Relaxed surfaces of K3TiMn2Sb3Te (Cm)

Miller indices refer to the conventional cell with roughly a = 9.4 Å, b = 9.4 Å, c = 8.8 Å, beta = 119.0°. A slab's termination, or an adsorbate's site, needn't be the most stable one. Unless it was free, the lattice is the bulk crystal's, which may come from another functional.

A (001) slab (6 K, 4 Mn, 6 Sb, 2 Te and 2 Ti atoms, net moment 0.2 μB), relaxed in r2SCAN+rVV10 with the first 7 atoms held:
20
Lattice="6.6576 0 0 -0.0571 6.6574 0 0 0 28.7224" pbc="T T F"
Te 1.221 5.39 11.764
Sb 4.397 2.241 11.99
K 1.026 1.967 13.163
K 4.642 5.614 13.163
K 4.162 2.474 15.559
Sb 0.921 2.199 16.704
Sb 4.409 5.718 16.704
K 1 5.609 7.599
Sb 1.291 2.195 8.958
Sb 4.417 5.347 8.958
Mn 2.995 0.535 10.313
Mn 6.091 3.658 10.313
Ti 2.86 3.765 10.391
Mn 2.573 0.481 18.078
Mn 6.148 4.082 18.066
Ti 6.047 0.608 18.161
Te 4.399 2.243 19.592
Sb 0.859 5.746 19.821
K 1.13 2.437 20.743
K 4.171 5.506 20.741

A (010) slab (9 K, 6 Mn, 9 Sb, 3 Te and 3 Ti atoms), relaxed in r2SCAN+rVV10 with the first 16 atoms held:
30
Lattice="8.9722 0 0 -4.2608 8.1982 0 0 0 29.3544" pbc="T T F"
K -2.075 6.482 12.11
Sb 0.876 4.511 12.2
Mn 3.268 5.886 12.176
Sb 7.492 0.412 12.467
Mn 0.912 1.787 12.491
K 4.541 2.383 12.557
Sb 2.265 0.776 14.677
Te 4.552 5.21 14.677
K 0.934 6.91 14.677
Ti 4.503 7.904 14.677
K 4.541 2.383 16.797
Sb 7.492 0.412 16.887
Mn 0.912 1.787 16.863
Sb 0.876 4.511 17.155
Mn 3.268 5.886 17.179
K -2.075 6.482 17.245
K -2.279 6.902 7.796
Sb 0.943 5.719 8.304
K -1.304 2.935 9.652
Te 1.972 1.316 9.94
Ti 2.162 4.003 9.92
Mn 2.709 6.917 9.902
Sb 4.688 4.962 10.044
Sb 4.687 4.958 19.31
Te 1.967 1.316 19.415
Ti 2.161 4.003 19.435
Mn 2.711 6.917 19.455
K -1.306 2.94 19.702
Sb 0.944 5.719 21.052
K -2.28 6.902 21.558

A (111) slab (9 K, 6 Mn, 9 Sb, 3 Te and 3 Ti atoms), relaxed in r2SCAN+rVV10 with the first 13 atoms held:
30
Lattice="6.6576 0 0 -3.2319 12.5161 0 0 0 29.2725" pbc="T T F"
K -1.102 9.225 11.993
Sb 1.826 0.095 13.217
Mn 0.116 2.259 13.162
Te 1.839 4.582 13.153
K 2.034 8.133 14.184
Sb -1.336 7.189 14.933
Ti 0.198 4.996 15.25
Sb 5.315 2.851 15.404
Mn 3.639 5.042 15.37
K 2.073 1.924 16.13
K -1.639 10.491 16.056
Mn 0.059 7.474 17.3
Te 1.782 9.797 17.291
K 2.052 11.642 8.127
Te -1.221 11.863 9.079
K 2.112 2.694 10.088
Sb 5.433 1.936 10.745
Ti -2.956 12.225 11.125
Sb 2.174 10.094 11.328
Mn 0.532 12.301 11.311
K 5.075 5.093 12.038
Sb 1.762 5.331 17.357
K 5.329 1.029 18.864
Mn 3.617 10.036 19.188
Sb -1.288 12.234 19.318
Ti 0.378 10.154 19.512
Sb -1.238 8.022 19.801
K 2.156 6.896 20.484
Mn -1.818 10.422 21.365
Sb 2.126 10.511 21.459
